Relaxed surfaces of Sn3Ti4C4Ta2 (R3m)

Miller indices refer to the conventional cell with roughly a = 3.2 Å, c = 64.6 Å. A slab's termination, or an adsorbate's site, needn't be the most stable one. Unless it was free, the lattice is the bulk crystal's, which may come from another functional.

A (0001) slab (4 C, 3 Sn, 2 Ta and 4 Ti atoms), relaxed in RPBE with the first 6 atoms held:
13
Lattice="3.185 0 0 -1.5925 2.7583 0 0 0 34.0173" pbc="T T F"
Sn 0 0 6.001
Ti 1.593 0.919 8.571
C 0 1.839 9.679
Ti 0 0 10.805
Sn 1.593 0.919 13.165
Ti 0 0 15.521
C 0 1.839 16.631
Ta 1.593 0.919 17.931
C 0 0 19.244
Ta 0 1.839 20.566
C 1.593 0.919 21.866
Ti 0 0 22.965
Sn 0 1.839 25.501

A (0001) slab with CO added as an adsorbate (17 C, 1 O, 12 Sn, 8 Ta and 16 Ti atoms), relaxed in RPBE with the first 24 atoms held:
54
Lattice="6.37 0 0 -3.185 5.5166 0 0 0 34.0173" pbc="T T F"
Sn 0 0 6.001
Sn 3.185 0 6.001
Sn -1.593 2.758 6.001
Sn 1.593 2.758 6.001
Ti 1.593 0.919 8.571
Ti 4.778 0.919 8.571
Ti 0 3.678 8.571
Ti 3.185 3.678 8.571
C 0 1.839 9.679
C 3.185 1.839 9.679
C -1.593 4.597 9.679
C 1.593 4.597 9.679
Ti 0 0 10.805
Ti 3.185 0 10.805
Ti -1.593 2.758 10.805
Ti 1.593 2.758 10.805
Sn 1.593 0.919 13.165
Sn 4.778 0.919 13.165
Sn 0 3.678 13.165
Sn 3.185 3.678 13.165
Ti 0 0 15.521
Ti 3.185 0 15.521
Ti -1.593 2.758 15.521
Ti 1.593 2.758 15.521
C 0 1.839 16.63
C 3.185 1.839 16.63
C -1.592 4.597 16.63
C 1.593 4.597 16.63
Ta 1.593 0.919 17.929
Ta 4.778 0.919 17.929
Ta 0 3.678 17.929
Ta 3.185 3.678 17.929
C 0 0 19.243
C 3.185 0 19.243
C -1.592 2.758 19.243
C 1.593 2.758 19.243
Ta 0 1.838 20.564
Ta 3.185 1.838 20.564
Ta -1.592 4.598 20.564
Ta 1.592 4.598 20.564
C 1.593 0.92 21.866
C 4.778 0.92 21.866
C 0 3.677 21.863
C 3.185 3.677 21.862
Ti -1.593 2.761 22.961
Ti 1.593 2.761 22.961
Ti 0 5.514 22.967
Ti 3.185 5.514 22.967
Sn 0 1.839 25.443
Sn 3.185 1.84 25.453
Sn -1.592 4.595 25.532
Sn 1.592 4.595 25.532
O 0.111 0.626 30.198
C 3.328 5.016 30.364

A (0001) slab with CO added as an adsorbate (17 C, 1 O, 12 Sn, 8 Ta and 16 Ti atoms), relaxed in RPBE with the first 28 atoms held:
54
Lattice="6.37 0 0 -3.185 5.5166 0 0 0 34.0173" pbc="T T F"
Sn 0 1.839 6.017
Sn 3.185 1.839 6.017
Sn -1.593 4.597 6.017
Sn 1.593 4.597 6.017
Ti 0 0 8.551
Ti 3.185 0 8.551
Ti -1.593 2.758 8.551
Ti 1.593 2.758 8.551
C 1.593 0.919 9.65
C 4.778 0.919 9.65
C 0 3.678 9.65
C 3.185 3.678 9.65
Ta 0 1.839 10.947
Ta 3.185 1.839 10.947
Ta -1.593 4.597 10.947
Ta 1.593 4.597 10.947
C 0 0 12.268
C 3.185 0 12.268
C -1.593 2.758 12.268
C 1.593 2.758 12.268
Ta 1.593 0.919 13.594
Ta 4.778 0.919 13.594
Ta 0 3.678 13.594
Ta 3.185 3.678 13.594
C 0 1.839 14.886
C 3.185 1.839 14.886
C -1.593 4.597 14.886
C 1.593 4.597 14.886
Ti 0 0 15.999
Ti 3.185 0 15.998
Ti -1.592 2.758 15.999
Ti 1.592 2.758 15.999
Sn 1.593 0.919 18.36
Sn 4.777 0.919 18.36
Sn 0 3.678 18.36
Sn 3.185 3.677 18.361
Ti 0 0.004 20.734
Ti -1.589 2.756 20.734
Ti 1.589 2.756 20.734
Ti 0 5.516 20.737
C 0 1.838 21.873
C 3.185 1.839 21.855
C -1.592 4.597 21.856
C 1.593 4.597 21.856
Ti 1.597 0.917 22.98
Ti 4.773 0.917 22.98
Ti 0 3.682 22.98
Ti 3.185 3.677 22.951
Sn 1.604 2.763 25.432
Sn 4.766 2.764 25.427
Sn 3.186 5.504 25.425
Sn 0.002 5.514 25.919
C 1.578 0.414 30.489
O 1.534 1.549 30.594

A (0001) slab (16 C, 12 Sn, 8 Ta and 16 Ti atoms), relaxed in RPBE with the first 28 atoms held:
52
Lattice="6.37 0 0 -3.185 5.5166 0 0 0 34.0173" pbc="T T F"
Sn 0 1.839 6.017
Sn 3.185 1.839 6.017
Sn -1.593 4.597 6.017
Sn 1.593 4.597 6.017
Ti 0 0 8.551
Ti 3.185 0 8.551
Ti -1.593 2.758 8.551
Ti 1.593 2.758 8.551
C 1.593 0.919 9.65
C 4.778 0.919 9.65
C 0 3.678 9.65
C 3.185 3.678 9.65
Ta 0 1.839 10.947
Ta 3.185 1.839 10.947
Ta -1.593 4.597 10.947
Ta 1.593 4.597 10.947
C 0 0 12.268
C 3.185 0 12.268
C -1.593 2.758 12.268
C 1.593 2.758 12.268
Ta 1.593 0.919 13.594
Ta 4.778 0.919 13.594
Ta 0 3.678 13.594
Ta 3.185 3.678 13.594
C 0 1.839 14.886
C 3.185 1.839 14.886
C -1.593 4.597 14.886
C 1.593 4.597 14.886
Ti 0 0 15.999
Ti 3.185 0 15.998
Ti -1.592 2.758 15.999
Ti 1.592 2.758 15.999
Sn 1.593 0.919 18.36
Sn 4.777 0.919 18.36
Sn 0 3.678 18.36
Sn 3.185 3.677 18.361
Ti 0 0.004 20.734
Ti -1.589 2.756 20.734
Ti 1.589 2.756 20.734
Ti 0 5.516 20.737
C 0 1.838 21.873
C 3.185 1.839 21.855
C -1.592 4.597 21.856
C 1.593 4.597 21.856
Ti 1.597 0.917 22.98
Ti 4.773 0.917 22.98
Ti 0 3.682 22.98
Ti 3.185 3.677 22.951
Sn 1.604 2.763 25.432
Sn 4.766 2.764 25.427
Sn 3.186 5.504 25.425
Sn 0.002 5.514 25.919
